Relaxed structures from a DFT study of the bcc Mo(110) / 3 atomic planes of N-terminated rock-salt TiN(111) / hcp Ru(0001) junction

They can include metastable forms and reference structures, such as a clean host or a free molecule. Learned potentials proposed many of the starting structures, and made any amorphous part.

The stack (Mo68N24Ru75Ti12), relaxed in r2SCAN under constraints:
179
Lattice="8.0601 0 0 1.6828 11.7742 0 0 0 37" pbc="T T F"
Mo 1.499 0.421 6.5
Mo 4.498 1.262 6.5
Mo 7.497 2.103 6.5
Mo 2.436 2.944 6.5
Mo 5.435 3.785 6.5
Mo 8.433 4.626 6.5
Mo 3.372 5.467 6.5
Mo 6.371 6.308 6.5
Mo 1.31 7.149 6.5
Mo 4.308 7.99 6.5
Mo 7.307 8.831 6.5
Mo 2.246 9.672 6.5
Mo 5.245 10.513 6.5
Mo 8.243 11.354 6.5
Mo 0 0 8.764
Mo 2.999 0.841 8.764
Mo 5.998 1.682 8.764
Mo 0.936 2.523 8.764
Mo 3.935 3.364 8.764
Mo 6.934 4.205 8.764
Mo 1.873 5.046 8.764
Mo 4.871 5.887 8.764
Mo 7.87 6.728 8.764
Mo 2.809 7.569 8.764
Mo 5.808 8.41 8.764
Mo 8.807 9.251 8.764
Mo 3.745 10.092 8.764
Mo 6.744 10.933 8.764
Mo 1.483 0.41 11.023
Mo 4.481 1.242 11.013
Mo 7.483 2.083 11.008
Mo 2.431 2.93 11.002
Mo 5.437 3.78 11.006
Mo 8.439 4.63 11.007
Mo 3.377 5.476 11.013
Mo 6.378 6.322 11.017
Mo 1.32 7.159 11.023
Mo 4.321 8.001 11.025
Mo 7.315 8.84 11.031
Mo 2.248 9.679 11.036
Mo 5.241 10.515 11.035
Mo 8.233 11.35 11.033
Mo 0.868 2.522 13.235
Mo 3.882 3.356 13.227
Mo 6.934 4.204 13.246
Mo 2.915 0.837 13.281
Mo 5.911 1.681 13.256
Mo 1.923 5.038 13.281
Mo 4.949 5.882 13.279
Mo 7.953 6.727 13.274
Mo 2.884 7.567 13.276
Mo 5.862 8.409 13.295
Mo 8.829 9.237 13.312
Mo 3.741 10.072 13.325
Mo 6.707 10.92 13.334
Mo 9.673 11.768 13.31
Mo 1.298 0.535 15.541
Mo 4.121 1.485 15.562
Mo 6.894 2.476 15.585
Mo 1.546 3.488 15.64
Mo 4.329 4.512 15.607
Mo 7.116 5.514 15.61
Mo 1.873 6.51 15.611
Mo 4.714 7.508 15.596
Mo 7.555 8.469 15.611
Mo 2.354 9.444 15.586
Mo 5.26 10.403 15.619
Mo 8.144 11.347 15.599
N 5.124 2.918 16.737
N 7.592 0.934 16.787
N 2.33 1.928 16.785
N 7.891 3.914 16.794
N 2.614 4.897 16.814
N 5.428 5.884 16.8
N 8.247 6.845 16.827
N 3.021 7.845 16.807
N 3.519 10.733 16.817
N 6.406 11.676 16.849
N 5.893 8.822 16.886
N 8.687 9.784 16.879
Ti 2.953 0.308 18.012
Ti 6.132 4.195 18.013
Ti 6.506 7.18 18.023
Ti 1.802 11.076 18.04
Ti 5.731 1.265 18.095
Ti 0.493 2.247 18.113
Ti 0.869 5.219 18.068
Ti 3.687 6.184 18.092
Ti 1.33 8.156 18.083
Ti 4.155 9.101 18.14
Ti 3.279 3.264 18.176
Ti 7.002 10.098 18.4
N 4.038 1.658 18.985
N 6.85 2.591 18.969
N 1.948 6.552 19.002
N 4.796 7.464 19.019
N 2.457 9.477 19.025
N 4.399 4.576 19.11
N 8.202 11.479 19.142
N 1.555 3.628 19.183
N 7.642 8.387 19.183
N 5.225 10.493 19.171
N 1.27 0.658 19.266
N 7.148 5.483 19.312
Ru 1.485 2.251 20.807
Ru 2.981 4.557 20.833
Ru 5.621 4.624 20.814
Ru 7.088 7.004 20.807
Ru 1.722 11.685 20.834
Ru 4.202 2.172 20.925
Ru 6.867 2.286 20.938
Ru 8.337 4.59 20.858
Ru 4.368 7.037 20.939
Ru 2.994 9.299 20.95
Ru 5.708 9.339 20.925
Ru 8.411 9.273 20.934
Ru 4.484 11.639 20.857
Ru 7.189 11.657 20.944
Ru 1.729 6.921 20.953
Ru 4.29 5.386 22.945
Ru 1.446 0.678 22.973
Ru 4.116 0.678 22.98
Ru 6.823 0.68 22.987
Ru 2.87 3.044 22.955
Ru 8.27 3.031 22.951
Ru 5.566 3.071 22.964
Ru 1.597 5.365 22.96
Ru 6.984 5.398 22.965
Ru 5.728 7.729 22.974
Ru 8.39 7.745 22.985
Ru 3.017 7.751 23.008
Ru 1.728 10.137 22.988
Ru 4.41 10.11 22.981
Ru 7.096 10.094 22.99
Ru 1.519 2.249 25.106
Ru 4.208 2.255 25.113
Ru 6.884 2.257 25.124
Ru 2.931 4.604 25.102
Ru 5.616 4.611 25.114
Ru 8.298 4.6 25.109
Ru 1.658 6.955 25.128
Ru 4.339 6.959 25.123
Ru 7.034 6.956 25.12
Ru 3.061 9.314 25.126
Ru 5.743 9.312 25.116
Ru 8.437 9.312 25.118
Ru 1.782 11.681 25.125
Ru 4.465 11.668 25.123
Ru 7.155 11.672 25.114
Ru 1.456 0.687 27.247
Ru 4.143 0.687 27.247
Ru 6.83 0.687 27.247
Ru 2.868 3.042 27.247
Ru 5.554 3.042 27.247
Ru 8.241 3.042 27.247
Ru 1.592 5.397 27.247
Ru 4.279 5.397 27.247
Ru 6.965 5.397 27.247
Ru 3.003 7.752 27.247
Ru 5.69 7.752 27.247
Ru 8.377 7.752 27.247
Ru 1.728 10.106 27.247
Ru 4.415 10.106 27.247
Ru 7.101 10.106 27.247
Ru 1.512 2.252 29.379
Ru 4.199 2.252 29.379
Ru 6.886 2.252 29.379
Ru 2.923 4.607 29.379
Ru 5.61 4.607 29.379
Ru 8.297 4.607 29.379
Ru 1.648 6.962 29.379
Ru 4.335 6.962 29.379
Ru 7.021 6.962 29.379
Ru 3.059 9.316 29.379
Ru 5.746 9.316 29.379
Ru 8.433 9.316 29.379
Ru 1.784 11.671 29.379
Ru 4.47 11.671 29.379
Ru 7.157 11.671 29.379

The stack (Mo68N24Ru75Ti12), relaxed in r2SCAN under constraints:
179
Lattice="8.0601 0 0 1.6828 11.7742 0 0 0 37" pbc="T T F"
Mo 1.499 0.421 6.5
Mo 4.498 1.262 6.5
Mo 7.497 2.103 6.5
Mo 2.436 2.944 6.5
Mo 5.435 3.785 6.5
Mo 8.433 4.626 6.5
Mo 3.372 5.467 6.5
Mo 6.371 6.308 6.5
Mo 1.31 7.149 6.5
Mo 4.308 7.99 6.5
Mo 7.307 8.831 6.5
Mo 2.246 9.672 6.5
Mo 5.245 10.513 6.5
Mo 8.243 11.354 6.5
Mo 0 0 8.764
Mo 2.999 0.841 8.764
Mo 5.998 1.682 8.764
Mo 0.936 2.523 8.764
Mo 3.935 3.364 8.764
Mo 6.934 4.205 8.764
Mo 1.873 5.046 8.764
Mo 4.871 5.887 8.764
Mo 7.87 6.728 8.764
Mo 2.809 7.569 8.764
Mo 5.808 8.41 8.764
Mo 8.807 9.251 8.764
Mo 3.745 10.092 8.764
Mo 6.744 10.933 8.764
Mo 1.481 0.4 11.012
Mo 4.489 1.244 11.003
Mo 7.498 2.094 11.007
Mo 2.442 2.943 11.004
Mo 5.441 3.793 11.012
Mo 8.44 4.64 11.015
Mo 3.38 5.477 11.022
Mo 6.38 6.322 11.024
Mo 1.319 7.158 11.028
Mo 4.313 7.998 11.032
Mo 7.305 8.836 11.037
Mo 2.235 9.671 11.034
Mo 5.229 10.503 11.027
Mo 8.225 11.338 11.015
Mo 2.927 0.838 13.245
Mo 5.927 1.674 13.222
Mo 0.922 2.523 13.237
Mo 7.974 0.004 13.273
Mo 3.958 3.357 13.274
Mo 7.009 4.203 13.269
Mo 1.958 5.041 13.279
Mo 4.948 5.889 13.275
Mo 7.929 6.727 13.283
Mo 2.841 7.557 13.31
Mo 5.807 8.39 13.332
Mo 8.773 9.236 13.33
Mo 3.685 10.085 13.312
Mo 6.666 10.925 13.297
Mo 0.993 0.738 15.583
Mo 3.693 1.746 15.619
Mo 6.532 2.751 15.583
Mo 1.231 3.767 15.635
Mo 4.029 4.764 15.612
Mo 6.825 5.781 15.594
Mo 1.601 6.737 15.606
Mo 4.475 7.72 15.614
Mo 7.35 8.67 15.617
Mo 2.186 9.628 15.584
Mo 5.076 10.566 15.563
Mo 7.926 11.515 15.564
N 7.306 1.172 16.748
N 4.473 0.15 16.762
N 2.01 2.19 16.824
N 4.802 3.167 16.758
N 7.595 4.152 16.777
N 2.358 5.117 16.837
N 5.144 6.115 16.84
N 2.742 8.029 16.844
N 3.295 10.942 16.802
N 7.969 7.063 16.868
N 5.631 9.002 16.876
N 8.486 9.972 16.859
Ti 2.662 0.51 18.021
Ti 5.903 4.429 17.991
Ti 8.695 5.409 18.037
Ti 5.48 1.509 18.058
Ti 8.31 2.442 18.131
Ti 6.268 7.343 18.121
Ti 9.158 8.356 18.09
Ti 3.867 9.326 18.116
Ti 9.541 11.323 18.089
Ti 3.055 3.448 18.215
Ti 3.455 6.352 18.214
Ti 6.683 10.343 18.165
N 3.795 1.811 19.009
N 6.594 2.824 18.979
N 1.7 6.754 19.011
N 4.541 7.705 19.026
N 7.82 11.695 18.994
N 0.958 0.847 19.12
N 4.226 4.764 19.133
N 2.139 9.697 19.143
N 4.974 10.688 19.143
N 1.307 3.829 19.188
N 6.973 5.702 19.202
N 7.289 8.701 19.39
Ru 1.534 2.424 20.787
Ru 7.123 7.106 20.818
Ru 8.65 9.486 20.797
Ru 5.868 9.573 20.819
Ru 2.923 0.049 20.933
Ru 0.26 0.13 20.942
Ru 5.663 0.091 20.94
Ru 4.258 2.343 20.915
Ru 6.917 2.479 20.931
Ru 3.115 4.798 20.905
Ru 8.418 4.812 20.874
Ru 5.707 4.854 20.861
Ru 1.776 7.087 20.963
Ru 4.441 7.208 20.961
Ru 3.15 9.533 20.954
Ru 0.268 1.667 22.979
Ru 2.94 1.663 22.978
Ru 5.642 1.653 22.995
Ru 1.68 3.994 22.954
Ru 4.363 4 22.978
Ru 7.055 4.024 22.956
Ru 3.094 6.339 23.011
Ru 5.798 6.373 22.972
Ru 8.455 6.36 22.971
Ru 1.82 8.721 22.976
Ru 4.539 8.731 22.996
Ru 7.212 8.721 22.961
Ru 8.606 11.042 22.99
Ru 3.237 11.08 22.996
Ru 5.929 11.055 22.97
Ru 0.218 0.09 25.115
Ru 2.913 0.086 25.113
Ru 5.597 0.086 25.133
Ru 1.622 2.441 25.118
Ru 4.318 2.435 25.128
Ru 6.999 2.446 25.126
Ru 3.044 4.788 25.129
Ru 5.732 4.796 25.107
Ru 8.416 4.793 25.111
Ru 1.771 7.144 25.133
Ru 4.453 7.153 25.134
Ru 7.142 7.152 25.116
Ru 3.181 9.504 25.116
Ru 5.877 9.507 25.122
Ru 8.555 9.494 25.125
Ru 0.28 1.649 27.252
Ru 2.967 1.649 27.252
Ru 5.654 1.649 27.252
Ru 1.692 4.004 27.252
Ru 4.378 4.004 27.252
Ru 7.065 4.004 27.252
Ru 3.103 6.359 27.252
Ru 5.789 6.359 27.252
Ru 8.476 6.359 27.252
Ru 1.827 8.714 27.252
Ru 4.514 8.714 27.252
Ru 7.201 8.714 27.252
Ru 3.239 11.068 27.252
Ru 5.925 11.068 27.252
Ru 8.612 11.068 27.252
Ru 0.224 0.084 29.384
Ru 2.911 0.084 29.384
Ru 5.598 0.084 29.384
Ru 1.636 2.439 29.384
Ru 4.322 2.439 29.384
Ru 7.009 2.439 29.384
Ru 3.047 4.794 29.384
Ru 5.734 4.794 29.384
Ru 8.42 4.794 29.384
Ru 1.771 7.149 29.384
Ru 4.458 7.149 29.384
Ru 7.145 7.149 29.384
Ru 3.183 9.503 29.384
Ru 5.869 9.503 29.384
Ru 8.556 9.503 29.384

The stack (Mo68N24Ru75Ti12), relaxed in r2SCAN under constraints:
179
Lattice="8.0601 0 0 1.6828 11.7742 0 0 0 37" pbc="T T F"
Mo 1.499 0.421 6.5
Mo 4.498 1.262 6.5
Mo 7.497 2.103 6.5
Mo 2.436 2.944 6.5
Mo 5.435 3.785 6.5
Mo 8.433 4.626 6.5
Mo 3.372 5.467 6.5
Mo 6.371 6.308 6.5
Mo 1.31 7.149 6.5
Mo 4.308 7.99 6.5
Mo 7.307 8.831 6.5
Mo 2.246 9.672 6.5
Mo 5.245 10.513 6.5
Mo 8.243 11.354 6.5
Mo 0 0 8.764
Mo 2.999 0.841 8.764
Mo 5.998 1.682 8.764
Mo 0.936 2.523 8.764
Mo 3.935 3.364 8.764
Mo 6.934 4.205 8.764
Mo 1.873 5.046 8.764
Mo 4.871 5.887 8.764
Mo 7.87 6.728 8.764
Mo 2.809 7.569 8.764
Mo 5.808 8.41 8.764
Mo 8.807 9.251 8.764
Mo 3.745 10.092 8.764
Mo 6.744 10.933 8.764
Mo 1.489 0.41 11.025
Mo 4.491 1.248 11.021
Mo 7.491 2.09 11.015
Mo 2.429 2.939 11.011
Mo 5.43 3.787 11.008
Mo 8.438 4.637 11.005
Mo 3.384 5.484 11.009
Mo 6.388 6.326 11.012
Mo 1.327 7.161 11.022
Mo 4.32 7.992 11.032
Mo 7.312 8.829 11.036
Mo 2.244 9.666 11.034
Mo 5.237 10.504 11.031
Mo 8.233 11.342 11.027
Mo 6.979 4.21 13.22
Mo 1.943 5.048 13.239
Mo 7.987 0.002 13.288
Mo 2.913 0.845 13.28
Mo 5.915 1.68 13.281
Mo 0.878 2.528 13.287
Mo 3.929 3.366 13.265
Mo 4.948 5.883 13.265
Mo 7.954 6.73 13.282
Mo 2.878 7.577 13.304
Mo 5.848 8.421 13.321
Mo 8.816 9.27 13.327
Mo 3.726 10.112 13.312
Mo 6.7 10.938 13.301
Mo 6.743 6.063 15.547
Mo 6.183 0.053 15.631
Mo 0.947 1.02 15.63
Mo 3.768 2.031 15.634
Mo 6.562 3.025 15.599
Mo 1.279 4.057 15.619
Mo 4.021 5.071 15.63
Mo 1.538 7.03 15.552
Mo 4.404 7.983 15.569
Mo 7.301 8.944 15.603
Mo 2.144 9.891 15.598
Mo 5.03 10.848 15.594
N 8.559 5.629 16.733
N 2.659 0.675 16.835
N 5.453 1.672 16.841
N 8.249 2.629 16.798
N 2.96 3.645 16.811
N 5.765 4.64 16.762
N 3.319 6.613 16.823
N 6.143 7.607 16.806
N 9.033 8.622 16.822
N 3.861 9.578 16.836
N 6.723 10.537 16.891
N 9.549 11.486 16.88
Ti 4.738 3.344 18.03
Ti 7.534 4.317 17.981
Ti 2.718 8.252 18.027
Ti 4.288 0.4 18.094
Ti 7.164 1.403 18.089
Ti 7.982 7.246 18.083
Ti 5.584 9.215 18.106
Ti 3.199 11.213 18.126
Ti 1.914 2.399 18.175
Ti 2.351 5.297 18.221
Ti 5.159 6.315 18.189
Ti 8.444 10.191 18.206
N 0.831 1.06 19.018
N 3.66 2.007 19.001
N 6.862 5.914 18.994
N 1.6 6.924 19.021
N 7.323 8.829 19.014
N 1.147 3.987 19.108
N 4.428 7.912 19.133
N 6.459 3.044 19.178
N 4.063 4.923 19.186
N 2.115 9.847 19.169
N 4.939 10.844 19.163
N 6.151 0.063 19.396
Ru 6.301 1.653 20.814
Ru 3.822 6.322 20.813
Ru 6.454 11.041 20.79
Ru 9.237 10.959 20.836
Ru 4.998 3.944 20.888
Ru 7.703 3.898 20.868
Ru 2.234 3.955 20.902
Ru 6.504 6.27 20.939
Ru 1.106 6.415 20.928
Ru 2.44 8.705 20.948
Ru 0.924 1.546 20.96
Ru 3.585 1.672 20.96
Ru 5.101 8.619 20.954
Ru 7.765 8.662 20.957
Ru 3.895 10.994 20.962
Ru 0.826 0.024 23
Ru 3.544 0.034 22.977
Ru 6.212 0.037 22.969
Ru 2.266 2.412 23.011
Ru 4.967 2.389 22.972
Ru 7.624 2.379 22.972
Ru 6.365 4.728 22.963
Ru 0.995 4.752 22.979
Ru 3.677 4.756 22.959
Ru 2.419 7.091 22.992
Ru 5.093 7.087 22.991
Ru 7.779 7.1 23.006
Ru 3.808 9.448 23.006
Ru 6.499 9.488 22.999
Ru 9.176 9.475 22.982
Ru 0.908 1.602 25.138
Ru 3.59 1.609 25.138
Ru 6.28 1.602 25.122
Ru 2.315 3.963 25.13
Ru 5.004 3.958 25.116
Ru 7.689 3.956 25.112
Ru 1.043 6.318 25.134
Ru 3.738 6.311 25.124
Ru 6.421 6.305 25.13
Ru 2.449 8.668 25.121
Ru 5.143 8.663 25.124
Ru 7.824 8.668 25.141
Ru 3.864 11.024 25.122
Ru 6.549 11.034 25.131
Ru 9.228 11.022 25.129
Ru 0.846 0.039 27.258
Ru 3.533 0.039 27.258
Ru 6.22 0.039 27.258
Ru 2.258 2.394 27.258
Ru 4.944 2.394 27.258
Ru 7.631 2.394 27.258
Ru 0.982 4.749 27.258
Ru 3.669 4.749 27.258
Ru 6.356 4.749 27.258
Ru 2.393 7.103 27.258
Ru 5.08 7.103 27.258
Ru 7.767 7.103 27.258
Ru 3.805 9.458 27.258
Ru 6.491 9.458 27.258
Ru 9.178 9.458 27.258
Ru 0.902 1.604 29.39
Ru 3.589 1.604 29.39
Ru 6.276 1.604 29.39
Ru 2.314 3.959 29.39
Ru 5 3.959 29.39
Ru 7.687 3.959 29.39
Ru 1.038 6.314 29.39
Ru 3.725 6.314 29.39
Ru 6.411 6.314 29.39
Ru 2.449 8.668 29.39
Ru 5.136 8.668 29.39
Ru 7.823 8.668 29.39
Ru 3.861 11.023 29.39
Ru 6.547 11.023 29.39
Ru 9.234 11.023 29.39

The stack (Mo68N24Ru74Ti12), relaxed in r2SCAN under constraints:
178
Lattice="8.0601 0 0 1.6828 11.7742 0 0 0 37" pbc="T T F"
Mo 1.499 0.421 6.5
Mo 4.498 1.262 6.5
Mo 7.497 2.103 6.5
Mo 2.436 2.944 6.5
Mo 5.435 3.785 6.5
Mo 8.433 4.626 6.5
Mo 3.372 5.467 6.5
Mo 6.371 6.308 6.5
Mo 1.31 7.149 6.5
Mo 4.308 7.99 6.5
Mo 7.307 8.831 6.5
Mo 2.246 9.672 6.5
Mo 5.245 10.513 6.5
Mo 8.243 11.354 6.5
Mo 0 0 8.764
Mo 2.999 0.841 8.764
Mo 5.998 1.682 8.764
Mo 0.936 2.523 8.764
Mo 3.935 3.364 8.764
Mo 6.934 4.205 8.764
Mo 1.873 5.046 8.764
Mo 4.871 5.887 8.764
Mo 7.87 6.728 8.764
Mo 2.809 7.569 8.764
Mo 5.808 8.41 8.764
Mo 8.807 9.251 8.764
Mo 3.745 10.092 8.764
Mo 6.744 10.933 8.764
Mo 1.511 0.433 11.023
Mo 4.508 1.272 11.03
Mo 7.501 2.111 11.034
Mo 2.434 2.947 11.035
Mo 5.426 3.785 11.037
Mo 8.418 4.617 11.027
Mo 3.355 5.448 11.017
Mo 6.355 6.288 11.013
Mo 1.302 7.134 11.004
Mo 4.311 7.981 11.006
Mo 7.314 8.832 11.009
Mo 2.251 9.679 11.013
Mo 5.251 10.526 11.017
Mo 8.253 11.364 11.025
Mo 7.802 6.73 13.248
Mo 2.747 7.563 13.22
Mo 5.797 8.41 13.247
Mo 3.058 0.842 13.288
Mo 6.028 1.669 13.309
Mo 0.943 2.501 13.322
Mo 3.909 3.351 13.336
Mo 6.872 4.197 13.316
Mo 1.794 5.042 13.289
Mo 4.791 5.893 13.277
Mo 8.843 9.243 13.287
Mo 3.818 10.091 13.274
Mo 6.827 10.931 13.279
Mo 1.76 11.771 13.276
Mo 8.269 4.707 15.541
Mo 3.068 5.648 15.549
Mo 4.775 0.864 15.607
Mo 7.636 1.844 15.582
Mo 2.481 2.804 15.614
Mo 5.37 3.753 15.602
Mo 5.831 6.653 15.604
Mo 8.528 7.657 15.65
Mo 3.264 8.664 15.591
Mo 6.062 9.673 15.621
Mo 8.856 10.649 15.632
Mo 3.637 11.669 15.598
N 4.059 7.076 16.745
N 0.265 0.237 16.797
N 0.749 3.124 16.818
N 6.506 5.114 16.806
N 1.241 6.078 16.776
N 1.543 9.056 16.819
N 4.361 10.047 16.781
N 7.172 10.994 16.838
N 3.111 1.223 16.879
N 5.911 2.178 16.863
N 3.636 4.076 16.853
N 6.873 8.122 16.855
Ti 6.619 0.542 18.021
Ti 7.099 3.472 18.045
Ti 1.864 4.459 18.036
Ti 5.092 8.379 18.013
Ti 5.442 11.332 18.032
Ti 4.657 5.426 18.126
Ti 2.266 7.407 18.055
Ti 2.618 10.328 18.068
Ti 1.381 1.477 18.162
Ti 7.485 6.417 18.17
Ti 4.224 2.478 18.363
Ti 7.809 9.333 18.417
N 7.733 1.854 19.028
N 2.951 5.814 18.984
N 5.78 6.775 19.016
N 8.956 10.745 19.017
N 3.714 11.618 19.029
N 5.413 3.847 19.116
N 3.333 8.725 19.097
N 4.887 0.776 19.156
N 2.459 2.872 19.177
N 8.203 4.801 19.212
N 8.627 7.731 19.24
N 6.023 9.674 19.244
Ru 1.924 8.629 20.717
Ru 8.48 6.302 20.809
Ru 4.509 8.675 20.836
Ru 6.033 11.03 20.82
Ru 0.233 1.596 20.947
Ru 2.966 1.63 20.896
Ru 5.654 1.556 20.916
Ru 1.748 3.952 20.903
Ru 4.475 3.996 20.944
Ru 7.078 4.018 20.871
Ru 3.127 6.247 20.932
Ru 3.288 11.107 20.932
Ru 5.799 6.355 20.956
Ru 8.716 11 20.964
Ru 1.78 7.134 22.928
Ru 7.198 7.137 22.939
Ru 5.922 9.442 22.94
Ru 3.206 9.456 22.942
Ru 0.272 0.049 23.01
Ru 2.979 0.033 22.959
Ru 5.637 0.032 22.97
Ru 1.665 2.396 22.97
Ru 4.347 2.397 22.972
Ru 7.037 2.426 22.994
Ru 5.763 4.745 23.002
Ru 8.445 4.746 22.981
Ru 3.06 4.755 22.988
Ru 4.496 7.14 22.967
Ru 8.568 9.425 22.959
Ru 0.312 1.609 25.118
Ru 2.997 1.603 25.106
Ru 5.686 1.604 25.104
Ru 1.721 3.963 25.116
Ru 4.407 3.966 25.109
Ru 7.097 3.976 25.119
Ru 3.137 6.329 25.101
Ru 5.824 6.334 25.108
Ru 8.514 6.324 25.097
Ru 1.86 8.672 25.091
Ru 4.547 8.683 25.103
Ru 7.231 8.671 25.075
Ru 3.275 11.028 25.106
Ru 5.964 11.022 25.102
Ru 8.642 11.019 25.112
Ru 0.255 0.046 27.235
Ru 2.941 0.046 27.235
Ru 5.628 0.046 27.235
Ru 1.666 2.401 27.235
Ru 4.353 2.401 27.235
Ru 7.039 2.401 27.235
Ru 3.077 4.756 27.235
Ru 5.764 4.756 27.235
Ru 8.451 4.756 27.235
Ru 1.802 7.11 27.235
Ru 4.488 7.11 27.235
Ru 7.175 7.11 27.235
Ru 3.213 9.465 27.235
Ru 5.9 9.465 27.235
Ru 8.586 9.465 27.235
Ru 0.311 1.611 29.367
Ru 2.997 1.611 29.367
Ru 5.684 1.611 29.367
Ru 1.722 3.966 29.367
Ru 4.408 3.966 29.367
Ru 7.095 3.966 29.367
Ru 3.133 6.321 29.367
Ru 5.82 6.321 29.367
Ru 8.506 6.321 29.367
Ru 1.858 8.675 29.367
Ru 4.544 8.675 29.367
Ru 7.231 8.675 29.367
Ru 3.269 11.03 29.367
Ru 5.955 11.03 29.367
Ru 8.642 11.03 29.367

One of the parted halves (Mo70), relaxed in r2SCAN with the first 28 atoms held:
70
Lattice="8.0601 0 0 1.6828 11.7742 0 0 0 37" pbc="T T F"
Mo 1.499 0.421 6.5
Mo 4.498 1.262 6.5
Mo 7.497 2.103 6.5
Mo 2.436 2.944 6.5
Mo 5.435 3.785 6.5
Mo 8.433 4.626 6.5
Mo 3.372 5.467 6.5
Mo 6.371 6.308 6.5
Mo 1.31 7.149 6.5
Mo 4.308 7.99 6.5
Mo 7.307 8.831 6.5
Mo 2.246 9.672 6.5
Mo 5.245 10.513 6.5
Mo 8.243 11.354 6.5
Mo 0 0 8.764
Mo 2.999 0.841 8.764
Mo 5.998 1.682 8.764
Mo 0.936 2.523 8.764
Mo 3.935 3.364 8.764
Mo 6.934 4.205 8.764
Mo 1.873 5.046 8.764
Mo 4.871 5.887 8.764
Mo 7.87 6.728 8.764
Mo 2.809 7.569 8.764
Mo 5.808 8.41 8.764
Mo 8.807 9.251 8.764
Mo 3.745 10.092 8.764
Mo 6.744 10.933 8.764
Mo 1.498 0.42 11.027
Mo 4.497 1.261 11.027
Mo 7.496 2.102 11.027
Mo 2.435 2.943 11.027
Mo 5.434 3.784 11.027
Mo 8.432 4.625 11.027
Mo 3.371 5.466 11.027
Mo 6.37 6.307 11.027
Mo 1.309 7.148 11.027
Mo 4.307 7.99 11.027
Mo 7.306 8.83 11.027
Mo 2.245 9.671 11.027
Mo 5.244 10.512 11.027
Mo 8.242 11.353 11.027
Mo 8.058 -0.001 13.296
Mo 2.997 0.841 13.296
Mo 5.996 1.681 13.296
Mo 0.935 2.522 13.296
Mo 3.934 3.363 13.296
Mo 6.932 4.205 13.296
Mo 1.871 5.046 13.296
Mo 4.87 5.887 13.296
Mo 7.869 6.727 13.296
Mo 2.807 7.569 13.296
Mo 5.806 8.409 13.296
Mo 8.805 9.251 13.296
Mo 3.744 10.092 13.296
Mo 6.742 10.933 13.296
Mo 1.497 0.42 15.467
Mo 4.496 1.26 15.468
Mo 7.494 2.102 15.468
Mo 2.433 2.942 15.468
Mo 5.432 3.784 15.467
Mo 8.431 4.625 15.467
Mo 3.369 5.466 15.467
Mo 6.368 6.307 15.468
Mo 1.307 7.148 15.468
Mo 4.306 7.988 15.468
Mo 7.304 8.83 15.467
Mo 2.244 9.671 15.467
Mo 5.242 10.512 15.467
Mo 8.242 11.353 15.468

One of the parted halves (N24Ru75Ti12), relaxed in r2SCAN with the first 30 atoms held:
111
Lattice="8.0601 0 0 1.6828 11.7742 0 0 0 37" pbc="T T F"
Ru 0.846 0.039 27.258
Ru 3.533 0.039 27.258
Ru 6.22 0.039 27.258
Ru 2.258 2.394 27.258
Ru 4.944 2.394 27.258
Ru 7.631 2.394 27.258
Ru 0.982 4.749 27.258
Ru 3.669 4.749 27.258
Ru 6.356 4.749 27.258
Ru 2.393 7.103 27.258
Ru 5.08 7.103 27.258
Ru 7.767 7.103 27.258
Ru 3.805 9.458 27.258
Ru 6.491 9.458 27.258
Ru 9.178 9.458 27.258
Ru 0.902 1.604 29.39
Ru 3.589 1.604 29.39
Ru 6.276 1.604 29.39
Ru 2.314 3.959 29.39
Ru 5 3.959 29.39
Ru 7.687 3.959 29.39
Ru 1.038 6.314 29.39
Ru 3.725 6.314 29.39
Ru 6.411 6.314 29.39
Ru 2.449 8.668 29.39
Ru 5.136 8.668 29.39
Ru 7.823 8.668 29.39
Ru 3.861 11.023 29.39
Ru 6.547 11.023 29.39
Ru 9.234 11.023 29.39
N 2.457 0.641 16.835
N 5.941 7.537 16.837
N 3.626 9.505 17.049
N 6.551 10.524 16.952
N 5.349 1.694 17.127
N 5.605 4.615 17.111
N 8.452 5.645 17.134
N 8.84 8.689 17.099
N 9.269 11.581 17.142
N 2.866 3.643 17.156
N 3.098 6.54 17.23
N 8.149 2.752 17.508
Ti 5.412 9.204 17.594
Ti 4.12 0.378 17.667
Ti 7.636 7.295 17.666
Ti 2.93 11.162 17.652
Ti 1.883 2.16 17.773
Ti 4.95 6.242 17.766
Ti 2.498 8.202 17.789
Ti 4.565 3.243 17.919
Ti 2.056 5.157 17.891
Ti 8.138 10.215 17.878
Ti 6.993 1.389 18.008
Ti 7.282 4.425 17.966
N 3.537 1.78 19.038
N 6.556 6.116 19.033
N 6.882 8.772 19.093
N 1.147 0.836 19.268
N 3.96 7.814 19.415
N 2.305 10.141 19.438
N 5.131 10.548 19.372
N 6.275 3.127 19.47
N 1.169 7.616 19.464
N 6.165 0.05 19.604
N 3.761 4.792 19.615
N 0.965 4.699 19.691
Ru 5.303 8.817 20.515
Ru 3.698 11.09 20.586
Ru 2.478 8.576 20.663
Ru 7.91 8.566 20.695
Ru 3.827 6.385 20.793
Ru 9.191 10.957 20.836
Ru 6.45 11.067 20.814
Ru 0.927 1.636 20.919
Ru 3.573 1.632 20.9
Ru 6.295 1.647 20.879
Ru 5.053 3.912 20.908
Ru 7.624 3.899 20.881
Ru 2.354 3.96 20.872
Ru 1.062 6.324 20.897
Ru 6.435 6.304 20.888
Ru 6.485 9.487 22.947
Ru 0.811 0.03 22.972
Ru 3.525 0.029 22.981
Ru 2.271 2.415 23.011
Ru 4.947 2.37 23.02
Ru 7.627 2.393 23.03
Ru 6.36 4.764 22.993
Ru 2.435 7.07 22.973
Ru 5.094 7.132 22.974
Ru 7.774 7.11 22.978
Ru 3.81 9.461 23.006
Ru 9.185 9.463 22.984
Ru 6.206 0.011 23.082
Ru 1.008 4.719 23.07
Ru 3.652 4.747 23.071
Ru 6.276 1.595 25.138
Ru 5.005 3.957 25.119
Ru 7.685 3.966 25.127
Ru 1.032 6.322 25.146
Ru 2.451 8.662 25.094
Ru 5.148 8.672 25.092
Ru 7.825 8.665 25.128
Ru 3.856 11.026 25.096
Ru 6.539 11.021 25.15
Ru 9.233 11.016 25.15
Ru 0.911 1.604 25.166
Ru 3.582 1.596 25.172
Ru 2.316 3.952 25.162
Ru 3.743 6.323 25.154
Ru 6.412 6.326 25.166
